Relaxed surfaces of BaRh3As2 (C2/m)

Miller indices refer to the conventional cell with roughly a = 15.6 Å, b = 4.1 Å, c = 8.3 Å, beta = 114.8°. A slab's termination, or an adsorbate's site, needn't be the most stable one. Unless it was free, the lattice is the bulk crystal's, which may come from another functional.

A (001) slab (8 As, 4 Ba and 12 Rh atoms), relaxed in RPBE:
24
Lattice="4.1558 0 0 -2.0779 7.84 0 0 0 30.0339" pbc="T T F"
Ba 0 5.533 8.227
As 2.078 3.042 8.883
Rh 2.078 0.893 10.076
As 2.078 7.261 10.063
Rh 0 2.853 10.215
Rh 2.078 4.828 10.684
Rh 0 6.474 11.664
Rh 0 0.687 12.11
As 0 4.084 12.298
Rh 2.078 2.709 12.463
As 2.078 0.438 13.354
Ba 2.078 5.79 14.462
Ba 0 2.05 15.572
As 0 7.402 16.68
Rh 0 5.131 17.571
As 2.078 3.756 17.736
Rh 2.078 7.153 17.924
Rh 2.078 1.366 18.37
Rh 0 3.012 19.35
Rh 2.078 4.987 19.819
As 0 0.579 19.971
Rh 0 6.947 19.958
As 0 4.798 21.15
Ba 2.078 2.307 21.807

A (001) slab with H added as an adsorbate (16 As, 8 Ba, 1 H and 24 Rh atoms), relaxed in RPBE with the first 24 atoms held:
49
Lattice="2.0779 7.84 0 -8.3116 0 0 0 0 30.0339" pbc="T T F"
Ba -4.156 5.533 6.977
Ba 0 5.533 6.977
As -6.234 3.042 7.633
As -2.078 3.042 7.633
Rh -6.234 0.893 8.826
Rh -2.078 0.893 8.826
As -6.234 7.261 8.813
As -2.078 7.261 8.813
Rh -4.156 2.853 8.965
Rh 0 2.853 8.965
Rh -6.234 4.828 9.434
Rh -2.078 4.828 9.434
Rh -4.156 6.474 10.414
Rh 0 6.474 10.414
Rh -4.156 0.687 10.86
Rh 0 0.687 10.86
As -4.156 4.084 11.048
As 0 4.084 11.048
Rh -6.234 2.709 11.213
Rh -2.078 2.709 11.213
As -6.234 0.438 12.104
As -2.078 0.438 12.104
Ba -6.234 5.79 13.212
Ba -2.078 5.79 13.212
Ba -4.152 2.045 14.328
Ba -0.003 2.042 14.324
As -4.153 7.381 15.421
As -0.001 7.398 15.438
Rh -4.153 5.124 16.371
Rh -0.002 5.147 16.386
As -2.075 3.739 16.507
As -6.237 3.759 16.487
Rh -6.232 7.142 16.661
Rh -2.077 7.13 16.666
Rh -2.081 1.343 17.149
Rh -6.225 1.364 17.078
Rh -4.157 2.994 18.119
Rh 0.01 2.989 18.085
Rh -6.229 4.978 18.574
Rh -2.073 4.972 18.581
As -4.165 0.575 18.687
As 0.018 0.574 18.687
Rh -4.151 6.957 18.707
Rh 0.004 7.038 18.983
As 0.011 4.731 19.891
As -4.156 4.817 19.916
Ba -6.225 2.297 20.565
Ba -2.077 2.325 20.61
H 0.006 7.423 20.554

A (001) slab with H added as an adsorbate (16 As, 8 Ba, 1 H and 24 Rh atoms), relaxed in RPBE with the first 24 atoms held:
49
Lattice="2.0779 7.84 0 -8.3116 0 0 0 0 30.0339" pbc="T T F"
Ba -4.156 5.533 6.977
Ba 0 5.533 6.977
As -6.234 3.042 7.633
As -2.078 3.042 7.633
Rh -6.234 0.893 8.826
Rh -2.078 0.893 8.826
As -6.234 7.261 8.813
As -2.078 7.261 8.813
Rh -4.156 2.853 8.965
Rh 0 2.853 8.965
Rh -6.234 4.828 9.434
Rh -2.078 4.828 9.434
Rh -4.156 6.474 10.414
Rh 0 6.474 10.414
Rh -4.156 0.687 10.86
Rh 0 0.687 10.86
As -4.156 4.084 11.048
As 0 4.084 11.048
Rh -6.234 2.709 11.213
Rh -2.078 2.709 11.213
As -6.234 0.438 12.104
As -2.078 0.438 12.104
Ba -6.234 5.79 13.212
Ba -2.078 5.79 13.212
Ba -4.155 2.039 14.314
Ba 0.001 2.036 14.321
As -4.149 7.383 15.439
As -0.004 7.375 15.451
Rh -4.155 5.103 16.298
Rh 0.002 5.098 16.329
As -6.23 3.72 16.495
As -2.08 3.727 16.484
Rh -6.229 7.1 16.691
Rh -2.079 7.108 16.712
Rh -6.228 1.331 17.14
Rh -2.077 1.343 17.129
Rh -4.152 2.986 18.079
Rh 0.004 2.97 18.106
Rh -6.225 4.959 18.565
Rh -2.077 4.956 18.56
As -4.157 0.583 18.725
As 0.01 0.559 18.704
Rh -4.152 6.905 18.723
Rh 0.004 6.92 18.705
As -4.148 4.729 19.877
As 0.004 4.77 19.856
Ba -6.302 2.216 20.793
Ba -2 2.204 20.789
H 0.004 1.889 22.242

A (001) slab with O2H added as an adsorbate (16 As, 8 Ba, 1 H, 2 O and 24 Rh atoms), relaxed in RPBE with the first 24 atoms held:
51
Lattice="2.0779 7.84 0 -8.3116 0 0 0 0 30.0339" pbc="T T F"
Ba -4.156 5.533 6.977
Ba 0 5.533 6.977
As -6.234 3.042 7.633
As -2.078 3.042 7.633
Rh -6.234 0.893 8.826
Rh -2.078 0.893 8.826
As -6.234 7.261 8.813
As -2.078 7.261 8.813
Rh -4.156 2.853 8.965
Rh 0 2.853 8.965
Rh -6.234 4.828 9.434
Rh -2.078 4.828 9.434
Rh -4.156 6.474 10.414
Rh 0 6.474 10.414
Rh -4.156 0.687 10.86
Rh 0 0.687 10.86
As -4.156 4.084 11.048
As 0 4.084 11.048
Rh -6.234 2.709 11.213
Rh -2.078 2.709 11.213
As -6.234 0.438 12.104
As -2.078 0.438 12.104
Ba -6.234 5.79 13.212
Ba -2.078 5.79 13.212
Ba -4.158 2.04 14.317
Ba 0 2.035 14.322
As -4.146 7.374 15.438
As -0.011 7.374 15.446
Rh -4.159 5.098 16.315
Rh 0 5.1 16.33
As -6.234 3.72 16.51
As -2.081 3.724 16.496
Rh -6.232 7.087 16.678
Rh -2.08 7.105 16.716
Rh -6.233 1.328 17.132
Rh -2.079 1.336 17.13
Rh -4.155 2.977 18.097
Rh 0 2.977 18.107
Rh -6.228 4.96 18.579
Rh -2.081 4.962 18.566
As -4.152 0.576 18.731
As -0.001 0.569 18.668
Rh -4.161 6.913 18.732
Rh 0.009 6.922 18.724
As -4.15 4.734 19.884
As -0.002 4.763 19.872
Ba -6.303 2.181 20.778
Ba -2.001 2.196 20.842
H 1.548 7.473 21.952
O 0.082 1.459 22.202
O -0.845 0.35 22.542

A (001) slab with N added as an adsorbate (16 As, 8 Ba, 1 N and 24 Rh atoms), relaxed in RPBE with the first 24 atoms held:
49
Lattice="2.0779 7.84 0 -8.3116 0 0 0 0 30.0339" pbc="T T F"
Ba -4.156 5.533 6.977
Ba 0 5.533 6.977
As -6.234 3.042 7.633
As -2.078 3.042 7.633
Rh -6.234 0.893 8.826
Rh -2.078 0.893 8.826
As -6.234 7.261 8.813
As -2.078 7.261 8.813
Rh -4.156 2.853 8.965
Rh 0 2.853 8.965
Rh -6.234 4.828 9.434
Rh -2.078 4.828 9.434
Rh -4.156 6.474 10.414
Rh 0 6.474 10.414
Rh -4.156 0.687 10.86
Rh 0 0.687 10.86
As -4.156 4.084 11.048
As 0 4.084 11.048
Rh -6.234 2.709 11.213
Rh -2.078 2.709 11.213
As -6.234 0.438 12.104
As -2.078 0.438 12.104
Ba -6.234 5.79 13.212
Ba -2.078 5.79 13.212
Ba -4.154 2.054 14.312
Ba 0 2.058 14.317
As -4.154 7.402 15.432
As 0 7.397 15.424
Rh -4.152 5.132 16.32
Rh -0.001 5.136 16.319
As -6.226 3.739 16.481
As -2.085 3.72 16.504
Rh -6.237 7.138 16.677
Rh -2.072 7.131 16.68
Rh -2.088 1.327 17.142
Rh -6.218 1.351 17.119
Rh 0.004 2.977 18.013
Rh -4.155 2.992 18.098
Rh -6.229 4.985 18.543
Rh -2.078 4.989 18.548
As -4.152 0.581 18.71
As 0.002 0.58 18.713
Rh -4.154 6.944 18.706
Rh 0.003 6.957 18.779
As 0.004 4.722 19.853
As -4.155 4.785 19.874
Ba -6.266 2.341 20.78
Ba -2.042 2.347 20.788
N 0.007 3.745 21.353

A (001) slab with O added as an adsorbate (16 As, 8 Ba, 1 O and 24 Rh atoms), relaxed in RPBE with the first 24 atoms held:
49
Lattice="2.0779 7.84 0 -8.3116 0 0 0 0 30.0339" pbc="T T F"
Ba -4.156 5.533 6.977
Ba 0 5.533 6.977
As -6.234 3.042 7.633
As -2.078 3.042 7.633
Rh -6.234 0.893 8.826
Rh -2.078 0.893 8.826
As -6.234 7.261 8.813
As -2.078 7.261 8.813
Rh -4.156 2.853 8.965
Rh 0 2.853 8.965
Rh -6.234 4.828 9.434
Rh -2.078 4.828 9.434
Rh -4.156 6.474 10.414
Rh 0 6.474 10.414
Rh -4.156 0.687 10.86
Rh 0 0.687 10.86
As -4.156 4.084 11.048
As 0 4.084 11.048
Rh -6.234 2.709 11.213
Rh -2.078 2.709 11.213
As -6.234 0.438 12.104
As -2.078 0.438 12.104
Ba -6.234 5.79 13.212
Ba -2.078 5.79 13.212
Ba -4.155 2.06 14.309
Ba 0 2.066 14.304
As -4.157 7.418 15.425
As 0.003 7.412 15.424
Rh -4.152 5.153 16.336
Rh -0.003 5.153 16.324
As -6.225 3.77 16.459
As -2.087 3.754 16.482
Rh -6.238 7.18 16.673
Rh -2.073 7.163 16.665
Rh -6.219 1.382 17.104
Rh -2.088 1.365 17.124
Rh 0.007 2.99 18.034
Rh -4.158 3.019 18.112
Rh -6.223 5.007 18.542
Rh -2.083 5.008 18.548
As -4.159 0.607 18.701
As 0.016 0.59 18.732
Rh -4.148 6.972 18.701
Rh 0.001 7.035 18.802
As 0.004 4.781 19.76
As -4.154 4.821 19.894
Ba -6.268 2.372 20.698
Ba -2.035 2.368 20.694
O 0.009 3.786 21.329

A (001) slab with O added as an adsorbate (16 As, 8 Ba, 1 O and 24 Rh atoms), relaxed in RPBE with the first 24 atoms held:
49
Lattice="2.0779 7.84 0 -8.3116 0 0 0 0 30.0339" pbc="T T F"
Ba -4.156 5.533 6.977
Ba 0 5.533 6.977
As -6.234 3.042 7.633
As -2.078 3.042 7.633
Rh -6.234 0.893 8.826
Rh -2.078 0.893 8.826
As -6.234 7.261 8.813
As -2.078 7.261 8.813
Rh -4.156 2.853 8.965
Rh 0 2.853 8.965
Rh -6.234 4.828 9.434
Rh -2.078 4.828 9.434
Rh -4.156 6.474 10.414
Rh 0 6.474 10.414
Rh -4.156 0.687 10.86
Rh 0 0.687 10.86
As -4.156 4.084 11.048
As 0 4.084 11.048
Rh -6.234 2.709 11.213
Rh -2.078 2.709 11.213
As -6.234 0.438 12.104
As -2.078 0.438 12.104
Ba -6.234 5.79 13.212
Ba -2.078 5.79 13.212
Ba -4.156 2.028 14.318
Ba 0.002 2.027 14.32
As -0.001 7.349 15.46
As -4.151 7.351 15.452
Rh -4.154 5.066 16.295
Rh 0.002 5.067 16.321
As -6.231 3.688 16.519
As -2.078 3.694 16.509
Rh -6.229 7.053 16.713
Rh -2.078 7.056 16.723
Rh -6.229 1.298 17.15
Rh -2.077 1.311 17.141
Rh 0.004 2.942 18.104
Rh -4.153 2.958 18.094
Rh -6.227 4.943 18.572
Rh -2.077 4.94 18.57
As 0.01 0.545 18.698
As -4.158 0.562 18.705
Rh -4.151 6.878 18.739
Rh 0.002 6.898 18.728
As 0.004 4.733 19.839
As -4.151 4.702 19.876
Ba -6.334 2.071 21.094
Ba -1.974 2.057 21.087
O 0.001 1.858 22.11

A (001) slab (16 As, 8 Ba and 24 Rh atoms), relaxed in RPBE with the first 24 atoms held:
48
Lattice="2.0779 7.84 0 -8.3116 0 0 0 0 30.0339" pbc="T T F"
Ba -4.156 5.533 6.977
Ba 0 5.533 6.977
As -6.234 3.042 7.633
As -2.078 3.042 7.633
Rh -6.234 0.893 8.826
Rh -2.078 0.893 8.826
As -6.234 7.261 8.813
As -2.078 7.261 8.813
Rh -4.156 2.853 8.965
Rh 0 2.853 8.965
Rh -6.234 4.828 9.434
Rh -2.078 4.828 9.434
Rh -4.156 6.474 10.414
Rh 0 6.474 10.414
Rh -4.156 0.687 10.86
Rh 0 0.687 10.86
As -4.156 4.084 11.048
As 0 4.084 11.048
Rh -6.234 2.709 11.213
Rh -2.078 2.709 11.213
As -6.234 0.438 12.104
As -2.078 0.438 12.104
Ba -6.234 5.79 13.212
Ba -2.078 5.79 13.212
Ba -4.155 2.055 14.317
Ba 0 2.055 14.317
As -4.154 7.408 15.421
As 0.001 7.406 15.423
Rh -4.155 5.135 16.314
Rh 0 5.133 16.312
As -6.233 3.764 16.483
As -2.078 3.764 16.484
Rh -6.232 7.15 16.668
Rh -2.077 7.152 16.668
Rh -6.233 1.371 17.111
Rh -2.073 1.371 17.11
Rh -4.151 3.015 18.092
Rh 0.005 3.018 18.095
Rh -6.228 4.993 18.57
Rh -2.073 4.995 18.569
As -4.151 0.585 18.706
As 0.004 0.586 18.706
Rh -4.152 6.955 18.712
Rh 0.004 6.956 18.71
As -4.15 4.799 19.895
As 0.006 4.802 19.896
Ba -6.228 2.307 20.548
Ba -2.073 2.308 20.548

A (001) slab with CH3 added as an adsorbate (16 As, 8 Ba, 1 C, 3 H and 24 Rh atoms), relaxed in RPBE with the first 24 atoms held:
52
Lattice="2.0779 7.84 0 -8.3116 0 0 0 0 30.0339" pbc="T T F"
Ba -4.156 5.533 6.977
Ba 0 5.533 6.977
As -6.234 3.042 7.633
As -2.078 3.042 7.633
Rh -6.234 0.893 8.826
Rh -2.078 0.893 8.826
As -6.234 7.261 8.813
As -2.078 7.261 8.813
Rh -4.156 2.853 8.965
Rh 0 2.853 8.965
Rh -6.234 4.828 9.434
Rh -2.078 4.828 9.434
Rh -4.156 6.474 10.414
Rh 0 6.474 10.414
Rh -4.156 0.687 10.86
Rh 0 0.687 10.86
As -4.156 4.084 11.048
As 0 4.084 11.048
Rh -6.234 2.709 11.213
Rh -2.078 2.709 11.213
As -6.234 0.438 12.104
As -2.078 0.438 12.104
Ba -6.234 5.79 13.212
Ba -2.078 5.79 13.212
Ba -4.156 2.043 14.313
Ba 0 2.041 14.319
As -4.148 7.387 15.438
As -0.006 7.382 15.448
Rh -4.156 5.108 16.3
Rh 0.001 5.106 16.326
As -6.231 3.725 16.495
As -2.081 3.733 16.484
Rh -6.23 7.104 16.687
Rh -2.08 7.115 16.712
Rh -6.229 1.336 17.137
Rh -2.077 1.348 17.126
Rh -4.153 2.99 18.081
Rh 0.004 2.978 18.098
Rh -6.225 4.966 18.563
Rh -2.079 4.963 18.559
As -4.159 0.59 18.728
As 0.01 0.567 18.695
Rh -4.152 6.911 18.724
Rh 0.002 6.93 18.707
As -4.15 4.731 19.877
As 0.003 4.778 19.853
Ba -6.329 2.221 20.8
Ba -1.978 2.212 20.787
C -0.056 1.715 22.831
H -0.552 0.726 22.95
H -0.688 2.44 23.394
H -7.465 1.625 23.477
